Relaxed surfaces of S2CNSc4 (P2/m)

Miller indices refer to the conventional cell with roughly a = 5.9 Å, b = 3.4 Å, c = 6.1 Å, beta = 108.7°. A slab's termination, or an adsorbate's site, needn't be the most stable one. Unless it was free, the lattice is the bulk crystal's, which may come from another functional.

A (111) slab (5 C, 5 N, 10 S and 20 Sc atoms), relaxed in r2SCAN+rVV10:
40
Lattice="6.803 0 0 0.0039 7.0348 0 0 0 24.96" pbc="T T F"
S 1.697 1.685 7.309
S 5.108 1.683 7.374
Sc 3.412 6.684 7.607
Sc 6.805 6.684 7.595
C 5.116 5.204 7.694
Sc 3.403 3.627 7.785
Sc 6.803 3.635 7.822
N 1.689 5.205 7.768
Sc 5.098 5.068 9.949
S 3.399 0.021 10.044
S 6.802 0.021 10.032
C 3.403 3.503 10.014
N 6.802 3.504 10.01
Sc 1.709 5.05 9.954
Sc 1.704 1.959 10.151
Sc 5.094 1.975 10.154
Sc 3.4 3.405 12.347
Sc 6.803 3.393 12.343
C 1.698 1.869 12.48
N 5.099 1.869 12.48
S 1.7 5.386 12.48
S 5.101 5.386 12.48
Sc 3.396 0.345 12.617
Sc 6.798 0.333 12.613
Sc 1.692 1.779 14.809
Sc 5.105 1.763 14.806
N 3.397 0.234 14.95
C 6.796 0.235 14.947
S 3.397 3.717 14.928
S 6.8 3.717 14.916
Sc 1.69 5.723 15.006
Sc 5.105 5.705 15.011
Sc 3.396 0.103 17.138
Sc 6.796 0.111 17.175
N 1.71 5.568 17.192
C 5.086 5.569 17.266
Sc 3.397 4.089 17.365
Sc 6.791 4.089 17.353
S 5.09 2.055 17.587
S 1.699 2.053 17.651

A (111) slab with CNSc4 beyond the crystal's formula (10 C, 10 N, 18 S and 40 Sc atoms), relaxed in r2SCAN+rVV10:
78
Lattice="7.0348 0 0 -0.0075 13.6059 0 0 0 24.96" pbc="T T F"
S 1.678 1.602 7.33
S 1.674 5.106 7.307
S 1.667 8.587 7.328
Sc 6.655 0.01 7.585
Sc 6.679 3.399 7.602
Sc 6.675 6.799 7.589
Sc 6.639 10.18 7.595
C 5.195 1.664 7.702
C 5.186 8.514 7.699
N 5.182 11.917 7.747
Sc 3.617 3.396 7.784
N 5.195 5.116 7.755
Sc 3.621 6.807 7.821
Sc 3.618 10.215 7.802
Sc 3.628 13.599 7.842
Sc 5.047 5.095 9.946
N 3.512 0.012 10.037
Sc 5.073 1.707 9.958
S 0.023 3.401 10.032
C 3.498 3.399 10.009
S 0.021 6.806 10.019
N 3.495 6.806 10.005
Sc 5.066 8.51 9.958
S 0.022 10.215 10.032
C 3.503 10.198 10.034
Sc 5.041 11.897 9.953
S 0.021 13.599 10.023
Sc 1.96 5.099 10.14
Sc 1.981 1.7 10.16
Sc 1.975 8.522 10.16
Sc 1.962 11.906 10.183
Sc 3.407 3.405 12.346
Sc 3.393 6.804 12.341
Sc 3.398 0.008 12.358
Sc 3.405 10.201 12.361
N 1.868 1.705 12.48
S 5.385 1.705 12.48
C 1.864 5.106 12.476
S 5.383 5.106 12.476
N 1.864 8.508 12.48
S 5.382 8.508 12.48
C 1.865 11.909 12.484
S 5.381 11.909 12.484
Sc 0.329 0.004 12.614
Sc 0.338 3.401 12.602
Sc 0.323 6.814 12.599
Sc 0.336 10.211 12.619
Sc 1.756 1.709 14.8
Sc 1.767 5.109 14.777
Sc 1.754 8.493 14.8
Sc 1.768 11.916 14.82
S 3.713 0.008 14.928
N 0.224 3.398 14.923
S 3.708 3.416 14.937
C 0.226 6.817 14.926
S 3.707 6.8 14.928
S 3.707 10.209 14.941
C 0.239 0.01 14.951
Sc 5.698 1.702 15.002
Sc 5.722 5.118 15.007
Sc 5.698 8.505 15.002
N 0.233 10.209 14.955
Sc 5.717 11.92 15.014
Sc 0.101 3.416 17.118
Sc 0.108 10.208 17.139
Sc 0.119 0.013 17.176
N 5.581 5.099 17.213
Sc 0.11 6.8 17.158
N 5.568 11.899 17.205
C 5.576 1.745 17.258
C 5.577 8.501 17.261
Sc 4.092 0.01 17.358
Sc 4.116 3.399 17.375
Sc 4.125 6.835 17.365
Sc 4.089 10.216 17.371
S 2.059 1.807 17.63
S 2.062 8.428 17.632
S 2.055 11.909 17.653

A (111) slab with N2S4Sc8 beyond the crystal's formula (8 C, 10 N, 20 S and 40 Sc atoms), relaxed in r2SCAN+rVV10:
78
Lattice="7.0348 0 0 -0.0075 13.6059 0 0 0 24.96" pbc="T T F"
S 1.695 5.068 7.32
S 1.691 8.5 7.349
S 1.703 11.959 7.31
S 1.691 1.7 7.362
Sc 6.696 0.054 7.602
Sc 6.692 3.353 7.618
Sc 6.782 6.634 7.604
Sc 6.796 10.398 7.611
C 5.209 1.695 7.704
N 5.23 11.907 7.747
Sc 3.651 0.033 7.842
Sc 3.639 3.379 7.804
N 5.219 5.137 7.751
Sc 3.575 10.311 7.803
Sc 3.571 6.696 7.855
S 0.027 0.005 10.034
N 3.51 0.013 10.025
Sc 5.069 1.712 9.962
C 3.505 3.397 10.027
Sc 5.046 5.092 9.966
S 0.015 6.816 10.022
N 3.501 6.799 10.012
Sc 5.047 8.509 10.017
S 0.013 10.196 10.031
C 3.51 10.204 9.997
Sc 5.046 11.907 9.96
S 0.021 3.403 10.051
Sc 1.983 1.712 10.164
Sc 1.955 5.101 10.172
Sc 1.984 8.512 10.151
Sc 1.958 11.904 10.162
Sc 3.387 13.599 12.342
Sc 3.403 3.411 12.354
Sc 3.383 6.811 12.357
Sc 3.397 10.201 12.358
N 1.868 1.705 12.48
S 5.385 1.705 12.48
C 1.863 5.098 12.484
S 5.382 5.114 12.483
N 1.864 8.508 12.48
S 5.382 8.508 12.48
C 1.866 11.917 12.476
S 5.381 11.901 12.477
Sc 0.342 3.416 12.618
Sc 0.331 6.814 12.602
Sc 0.345 10.204 12.603
Sc 0.326 13.604 12.606
Sc 1.753 1.697 14.796
Sc 1.771 5.111 14.798
Sc 1.744 8.503 14.809
Sc 1.773 11.914 14.788
C 0.232 0.012 14.933
S 3.715 0.006 14.909
N 0.226 3.396 14.935
S 3.709 3.404 14.926
S 3.715 6.819 14.929
Sc 5.716 8.506 14.943
N 0.227 10.216 14.948
S 3.714 10.199 14.938
Sc 5.702 1.697 14.998
Sc 5.718 5.108 15
C 0.218 6.811 14.963
Sc 5.717 11.923 14.994
Sc 0.085 3.376 17.118
Sc 0.158 10.32 17.105
Sc 0.097 0.03 17.156
N 5.533 5.108 17.213
Sc 0.153 6.704 17.157
N 5.545 11.878 17.209
Sc 4.079 0.056 17.342
C 5.562 1.714 17.256
Sc 3.968 6.617 17.349
Sc 4.075 3.355 17.358
Sc 3.981 10.382 17.356
S 2.045 1.709 17.598
S 2.026 5.056 17.65
S 2.038 8.515 17.611
S 2.033 11.947 17.64

A (111) slab with C2N2Sc8 beyond the crystal's formula (5 C, 5 N, 6 S and 20 Sc atoms), relaxed in r2SCAN+rVV10:
36
Lattice="6.803 0 0 0.0039 7.0348 0 0 0 24.96" pbc="T T F"
S 5.147 1.674 7.401
Sc 3.447 6.661 7.642
Sc 0.025 6.687 7.734
Sc 3.424 3.638 7.842
N 1.702 5.219 7.795
C 5.133 5.215 7.764
Sc 0.014 3.651 7.893
N 0.002 3.502 10.05
Sc 1.719 5.07 9.972
Sc 5.111 5.087 9.993
S 3.402 0.039 10.05
C 3.417 3.499 10.067
Sc 1.693 1.958 10.174
Sc 5.113 1.972 10.174
Sc 6.8 3.388 12.343
Sc 3.406 3.41 12.38
C 1.698 1.869 12.48
N 5.099 1.869 12.48
S 1.7 5.386 12.48
S 5.101 5.386 12.48
Sc 6.793 0.328 12.58
Sc 3.399 0.35 12.617
Sc 1.703 1.78 14.786
Sc 5.086 1.766 14.786
N 3.393 0.236 14.91
C 6.782 0.239 14.893
S 6.797 3.699 14.91
Sc 1.681 5.703 14.988
Sc 5.092 5.686 14.967
Sc 3.382 0.087 17.067
Sc 6.775 0.1 17.118
Sc 3.375 4.086 17.226
N 1.698 5.554 17.165
C 5.07 5.557 17.196
Sc 6.756 4.112 17.318
S 5.052 2.065 17.559

A (111) slab with N2Sc8 beyond the crystal's formula (3 C, 5 N, 6 S and 20 Sc atoms), relaxed in r2SCAN+rVV10:
34
Lattice="6.803 0 0 0.0039 7.0348 0 0 0 24.96" pbc="T T F"
S 1.712 1.706 7.361
Sc 0.137 6.734 7.647
N 1.705 5.271 7.795
Sc 3.272 6.778 7.85
Sc 0.102 3.615 7.931
Sc 3.338 3.629 7.894
S 6.757 0.037 10.032
C 3.416 3.492 10.049
Sc 1.716 5.092 10.004
Sc 5.119 5.054 10.013
N 0.011 3.504 10.088
Sc 1.696 1.964 10.176
Sc 5.089 1.984 10.173
Sc 0.011 3.397 12.362
Sc 3.405 3.399 12.366
C 1.698 1.869 12.48
N 5.099 1.869 12.48
S 1.7 5.386 12.48
S 5.101 5.386 12.48
Sc 3.385 0.341 12.598
Sc 6.794 0.339 12.594
Sc 1.7 1.774 14.785
Sc 5.109 1.754 14.787
N 3.385 0.234 14.872
C 6.783 0.246 14.911
S 3.442 3.701 14.928
Sc 5.084 5.719 14.947
Sc 1.684 5.681 14.956
Sc 3.294 0.123 17.029
Sc 0.058 0.109 17.066
Sc 0.127 3.995 17.11
N 1.695 5.501 17.165
Sc 3.263 4.038 17.313
S 1.684 2.032 17.599

A (111) slab with N2S4Sc8 beyond the crystal's formula (3 C, 5 N, 10 S and 20 Sc atoms), relaxed in r2SCAN+rVV10:
38
Lattice="6.803 0 0 0.0039 7.0348 0 0 0 24.96" pbc="T T F"
S 5.1 1.707 7.342
S 1.685 1.715 7.353
Sc 0.101 6.794 7.609
Sc 3.271 6.807 7.617
N 1.683 5.254 7.736
Sc 3.322 3.598 7.818
Sc 0.074 3.599 7.868
S 3.411 0.024 10.04
S 6.787 0.028 10.03
C 3.411 3.519 10.017
N 6.797 3.51 10.032
Sc 1.705 5.056 9.956
Sc 5.099 5.053 10.012
Sc 1.702 1.968 10.168
Sc 5.092 1.995 10.156
Sc 0.002 3.391 12.352
Sc 3.401 3.405 12.359
C 1.698 1.869 12.48
N 5.099 1.869 12.48
S 1.7 5.386 12.48
S 5.101 5.386 12.48
Sc 3.394 0.348 12.608
Sc 6.798 0.333 12.601
Sc 5.107 1.743 14.804
Sc 1.694 1.77 14.792
N 3.401 0.228 14.928
C 6.788 0.219 14.943
S 3.412 3.71 14.93
S 6.788 3.714 14.92
Sc 5.104 5.72 14.948
Sc 1.695 5.717 15.004
Sc 0.074 0.14 17.142
Sc 3.322 0.139 17.092
N 1.717 5.519 17.224
Sc 0.129 3.966 17.343
Sc 3.299 3.979 17.351
S 1.711 2.023 17.607
S 5.099 2.031 17.618
